Relaxed structures from a DFT study of a Ge dangling bond (backed by two O and one Ge) near the interface of GeO2 on Ge(001) (model 2)

They can include metastable forms and reference structures, such as a clean host or a free molecule. Learned potentials proposed many of the starting structures, and made any amorphous part.

A reaction's end (Ge124H5O65, net moment 1 μB), relaxed in HSE06:
194
Lattice="11.3532 0 0 0 11.3532 0 -0.3471 0.6245 28.2975" pbc="T T T"
O 11.137 2.535 0.119
Ge 7.674 1.712 0.209
Ge 4.585 4.364 0.157
O 6.262 8.203 0.152
O 0.712 8.438 0.2
O 4.042 9.851 0.345
O 9.881 10.199 0.898
O 9.572 4.546 1.03
Ge 5.251 9.005 1.344
Ge 2.916 5.769 1.396
Ge 11.098 9.055 1.546
Ge 5.892 2.864 1.575
Ge 8.74 11.376 1.643
Ge 8.428 5.751 1.65
Ge 2.286 0.785 1.752
Ge 0.417 2.467 1.775
Ge 1.399 4.46 2.835
Ge 4.146 7.324 2.84
Ge 6.938 10.184 2.824
Ge 9.837 7.349 2.852
Ge 4.223 1.671 2.967
Ge 1.319 10.26 3.007
Ge 9.955 1.53 3.139
Ge 7.005 4.419 3.091
Ge 11.281 5.885 4.239
Ge 2.74 8.722 4.301
Ge 8.347 8.711 4.269
Ge 5.6 0.202 4.354
Ge 8.484 3.016 4.428
Ge 2.83 3.143 4.364
Ge 5.565 5.941 4.356
Ge -0.057 0.152 4.581
Ge 1.315 7.293 5.724
Ge 7.013 1.61 5.797
Ge 1.421 1.666 5.8
Ge 4.179 4.528 5.821
Ge 9.92 4.472 5.76
Ge 7.025 7.305 5.775
Ge 4.185 10.112 5.753
Ge 9.768 10.071 5.8
Ge 2.796 0.203 7.186
Ge 8.412 0.178 7.214
Ge -0.031 3.056 7.202
Ge 5.601 3.061 7.189
Ge 2.727 5.91 7.204
Ge 8.46 5.867 7.16
Ge 5.599 8.711 7.193
Ge 11.227 8.667 7.176
Ge 4.192 1.626 8.614
Ge 9.87 1.61 8.589
Ge 1.348 4.466 8.649
Ge 7.035 4.463 8.596
Ge 4.178 7.296 8.614
Ge 9.853 7.25 8.629
Ge 1.315 10.134 8.55
Ge 7.003 10.129 8.635
Ge 5.604 0.224 10.031
Ge 8.448 3.033 9.995
Ge 5.596 5.854 10.029
Ge 2.735 8.73 9.969
Ge 8.414 8.668 10.018
Ge -0.072 11.54 10.019
Ge 2.768 3.027 10.05
Ge -0.086 5.852 10.065
Ge 7.021 1.656 11.439
Ge 1.368 7.3 11.415
Ge 4.147 10.146 11.377
Ge 9.854 10.077 11.405
Ge 1.339 1.607 11.47
Ge 4.2 4.428 11.484
Ge 9.837 4.415 11.461
Ge 6.986 7.278 11.471
Ge 2.784 5.899 12.847
Ge -0.067 8.67 12.834
Ge 5.501 8.72 12.811
Ge 8.398 11.495 12.758
Ge -0.093 3.015 12.896
Ge 5.619 3.03 12.947
Ge 8.405 5.825 12.871
Ge 2.799 11.537 12.852
Ge 9.806 1.487 14.193
Ge 9.913 7.193 14.24
Ge 1.399 10.065 14.219
Ge 6.922 10.153 14.174
Ge 4.225 1.534 14.343
Ge 1.358 4.505 14.252
Ge 4.144 7.326 14.334
Ge 7.015 4.468 14.412
Ge 8.265 8.555 15.388
Ge 0.009 11.517 15.543
Ge 8.412 2.876 15.625
Ge 2.821 3.093 15.574
Ge -0.085 5.819 15.776
Ge 5.871 6.276 15.761
Ge 2.676 8.665 15.791
Ge 5.606 11.421 15.834
O 7.141 7.431 16.153
H 3.684 3.964 16.499
O 8.826 9.447 16.787
Ge 1.259 1.782 16.85
Ge 10.145 3.952 16.918
Ge 7.043 1.579 17.176
Ge 10.39 10.085 17.243
Ge 1.047 7.442 17.262
Ge 4.021 10.074 17.266
O 5.232 6.165 17.419
O 0.066 2.898 17.575
O -0.032 8.714 17.846
O 5.906 2.658 18.069
Ge 2.612 0.487 18.439
O 9.182 4.275 18.352
O 4.585 8.873 18.475
O 9.997 11.214 18.522
O 1.645 6.638 18.729
Ge 5.273 7.29 18.768
Ge 8.388 0.46 18.985
O 7.325 10.372 19.006
O 3.502 1.735 19.339
O 1.498 10.968 19.491
Ge 5.108 2.333 19.583
O 6.767 7.66 19.607
O 4.385 6.348 19.948
Ge 9.666 4.424 20.006
O 10.626 5.874 20.129
Ge 1.02 5.923 20.202
Ge 7.239 9.2 20.272
O 6.04 1.112 20.431
O 1.595 4.264 20.39
O 10.488 3.044 20.701
O 5.117 3.649 20.694
O 8.117 4.455 20.769
O 8.794 8.938 20.978
Ge 0.909 11.25 21.107
Ge 4.89 5.276 21.217
Ge 0.73 3.119 21.427
O 10.552 11.036 21.402
O 1.395 1.525 21.492
O 1.365 6.849 21.639
O 6.3 9.89 21.596
Ge 5.62 11.475 21.795
O 3.914 11.15 21.882
O 1.539 9.914 22.02
O 6.24 5.782 22.206
O 3.788 8.208 22.157
Ge 9.637 9.796 22.237
Ge 7.701 4.877 22.395
O 3.594 5.309 22.372
H 9.909 1.289 22.515
Ge 2.794 6.824 22.628
Ge 3.159 9.769 22.596
O 0.717 3.799 23.02
O 9.062 5.732 23.06
O 10.331 8.456 23.09
O 5.932 0.945 23.283
O 10.036 1.787 23.328
H 9.334 2.445 23.342
O 7.507 3.403 23.313
O 8.629 10.738 23.312
Ge 9.284 7.274 23.85
O 7.663 7.921 24.001
Ge 6.613 2.225 24.234
O 0.797 11.255 24.224
O 2.6 7.029 24.349
O 3.095 9.808 24.367
H 1.554 10.672 24.402
O 2.708 2.845 24.73
Ge 1.039 3.374 24.675
Ge 8.513 11.212 24.993
O 7.828 1.456 25.21
O 5.451 3.01 25.26
O 10.197 7.057 25.292
Ge 3.368 8.307 25.275
O 0.781 4.91 25.43
O 5.107 8.203 25.366
Ge 6.83 8.505 25.425
O 0.127 2.262 25.66
O 7.277 10.169 25.688
Ge 0.208 11.874 25.727
Ge 3.878 2.825 26.006
O 9.956 11.198 25.978
Ge 10.816 5.722 26.197
O 9.442 4.694 26.548
O 7.506 7.516 26.692
O 2.498 8.304 26.777
O 3.875 1.346 26.947
O 1.336 11.352 26.979
O 3.509 4.158 27.073
H 6.665 1.831 27.242
O 0.177 6.463 27.593
O 5.34 6.14 27.705
Ge 1.361 7.694 28.002
Ge 2.721 11.823 27.966
Ge 9.21 3.895 28.091
Ge 6.627 7.242 28.171

A reaction's end (Ge124H5O65, net moment 1 μB), relaxed in HSE06:
194
Lattice="11.3532 0 0 0 11.3532 0 -0.3471 0.6245 28.2975" pbc="T T T"
O 11.103 2.528 0.076
Ge 4.557 4.344 0.12
Ge 7.64 1.689 0.175
O 6.25 8.197 0.18
O 0.636 8.351 0.186
O 3.999 9.82 0.317
O 9.831 10.161 0.886
O 9.528 4.516 1.02
Ge 5.194 8.982 1.342
Ge 2.869 5.689 1.436
Ge 5.855 2.842 1.546
Ge 11.046 9.015 1.532
Ge 8.386 5.723 1.643
Ge 8.687 11.345 1.618
Ge 2.239 0.763 1.747
Ge 0.362 2.441 1.744
Ge 4.09 7.294 2.833
Ge 6.884 10.165 2.815
Ge 1.345 4.405 2.86
Ge 9.789 7.323 2.852
Ge 4.179 1.659 2.952
Ge 1.269 10.231 2.989
Ge 9.898 1.507 3.111
Ge 6.955 4.395 3.077
Ge 11.236 5.865 4.24
Ge 5.554 0.192 4.344
Ge 5.519 5.921 4.346
Ge 2.691 8.703 4.295
Ge 8.298 8.695 4.261
Ge 8.437 2.998 4.415
Ge 2.785 3.106 4.374
Ge 11.243 0.133 4.557
Ge 1.268 7.28 5.724
Ge 4.137 10.103 5.741
Ge 1.367 1.637 5.793
Ge 6.963 1.599 5.793
Ge 4.13 4.515 5.814
Ge 9.868 4.457 5.753
Ge 6.976 7.291 5.764
Ge 9.72 10.059 5.792
Ge 2.746 0.189 7.18
Ge 8.365 0.169 7.208
Ge -0.077 3.043 7.188
Ge 5.55 3.054 7.187
Ge 2.683 5.901 7.202
Ge 8.414 5.862 7.153
Ge 5.554 8.704 7.178
Ge 11.181 8.662 7.174
Ge 4.128 1.625 8.61
Ge 9.823 1.608 8.579
Ge 1.296 4.456 8.639
Ge 6.99 4.46 8.586
Ge 4.138 7.295 8.603
Ge 9.801 7.25 8.628
Ge 1.273 10.129 8.551
Ge 6.951 10.123 8.629
Ge 5.546 0.223 10.017
Ge 8.405 3.035 9.984
Ge 5.559 5.858 10.017
Ge 2.7 8.729 9.963
Ge 8.367 8.676 10.023
Ge -0.115 11.548 10.011
Ge 2.709 3.031 10.058
Ge 11.217 5.843 10.055
Ge 6.961 1.666 11.41
Ge 1.325 7.297 11.388
Ge 4.106 10.148 11.384
Ge 9.809 10.103 11.4
Ge 1.272 1.617 11.488
Ge 4.157 4.445 11.469
Ge 9.786 4.415 11.464
Ge 6.949 7.274 11.473
Ge 8.333 11.524 12.739
Ge 2.746 5.919 12.832
Ge -0.105 8.672 12.796
Ge 5.473 8.725 12.817
Ge 5.577 3.047 12.921
Ge 11.187 3.029 12.929
Ge 8.371 5.831 12.884
Ge 2.748 11.543 12.851
Ge 9.684 1.513 14.229
Ge 1.327 4.535 14.24
Ge 9.894 7.221 14.228
Ge 1.339 10.058 14.199
Ge 6.904 10.172 14.176
Ge 4.2 1.55 14.314
Ge 4.082 7.363 14.335
Ge 6.948 4.487 14.412
Ge 8.261 8.582 15.397
Ge 2.765 3.077 15.533
Ge -0.133 11.459 15.483
Ge 8.343 2.956 15.694
Ge 5.813 6.31 15.742
Ge -0.051 5.914 15.768
Ge 2.658 8.734 15.805
Ge 5.601 11.486 15.805
O 7.11 7.441 16.082
H 3.572 3.914 16.534
Ge 1.137 1.741 16.687
Ge 10.161 4.089 16.899
O 8.83 9.314 16.886
Ge 1.076 7.5 17.328
Ge 10.345 10.087 17.287
Ge 4.017 10.177 17.257
O 0.001 2.893 17.424
O 5.259 6.215 17.433
Ge 7.306 2.392 17.811
O 5.537 2.105 17.926
O 0.02 8.796 17.919
Ge 2.453 0.53 18.316
O 4.499 8.919 18.44
O 9.507 4.559 18.478
O 9.937 11.27 18.521
H 7.445 3.651 18.651
Ge 5.295 7.395 18.744
O 1.689 6.643 18.765
O 7.203 10.544 18.877
Ge 8.347 0.527 18.958
O 3.057 2.048 19.064
Ge 4.721 2.232 19.481
O 6.799 7.85 19.516
O 1.464 11.025 19.475
O 4.45 6.432 19.951
Ge 10.087 4.288 20.09
Ge 7.257 9.394 20.189
O 11.076 2.862 20.32
Ge 1.338 5.937 20.334
O 5.075 0.779 20.36
O 5.216 3.629 20.367
O 10.962 5.736 20.5
O 2.053 4.327 20.57
O 8.309 0.852 20.693
O 8.865 9.241 20.831
H 8.635 1.713 20.98
Ge 5.113 5.229 21.022
O 8.726 3.865 21.105
Ge 1.204 11.254 21.179
Ge 1.125 3.04 21.353
O 6.698 5.701 21.543
O 6.337 10.012 21.548
O 10.882 11.078 21.527
O 1.842 1.481 21.611
O 1.821 6.901 21.698
O 2.113 9.984 21.909
Ge 5.706 11.6 21.882
Ge 9.69 10.004 22.172
Ge 7.971 4.842 22.344
O 4.103 5.313 22.437
O 4.172 8.244 22.5
O 6.418 1.628 22.652
Ge 3.218 6.783 22.734
O 0.581 3.585 22.918
O 9.219 5.919 22.86
O 10.292 8.617 23.045
Ge 3.459 9.776 22.959
O 4.463 11.175 23.037
O 8.732 10.954 23.287
O 7.437 3.939 23.721
Ge 9.309 7.385 23.779
O 7.652 7.929 23.998
Ge 6.707 2.426 24.166
O 0.704 11.036 24.234
O 2.867 6.752 24.449
H 1.363 10.349 24.443
Ge 0.951 3.31 24.593
O 2.856 9.556 24.6
O 2.617 2.804 24.723
Ge 8.48 11.248 24.982
O 7.836 1.516 25.125
O 5.377 2.868 25.192
O 10.195 7.09 25.235
O 0.649 4.845 25.319
O -0.05 2.128 25.39
Ge 3.386 8.101 25.438
Ge 6.843 8.509 25.435
O 5.123 8.245 25.476
O 7.219 10.208 25.605
Ge 0.159 11.774 25.702
Ge 3.828 2.789 25.966
O 9.885 11.183 26.017
Ge 10.733 5.707 26.122
O 9.358 4.698 26.516
O 7.533 7.561 26.725
O 3.813 1.333 26.941
O 2.532 8.051 26.934
O 3.503 4.15 27.017
O 1.263 11.372 27.001
H 6.627 1.821 27.201
O 0.114 6.357 27.554
O 5.305 6.146 27.689
Ge 2.681 11.805 27.967
Ge 9.169 3.887 28.06
Ge 1.268 7.563 28.075
Ge 6.603 7.238 28.167
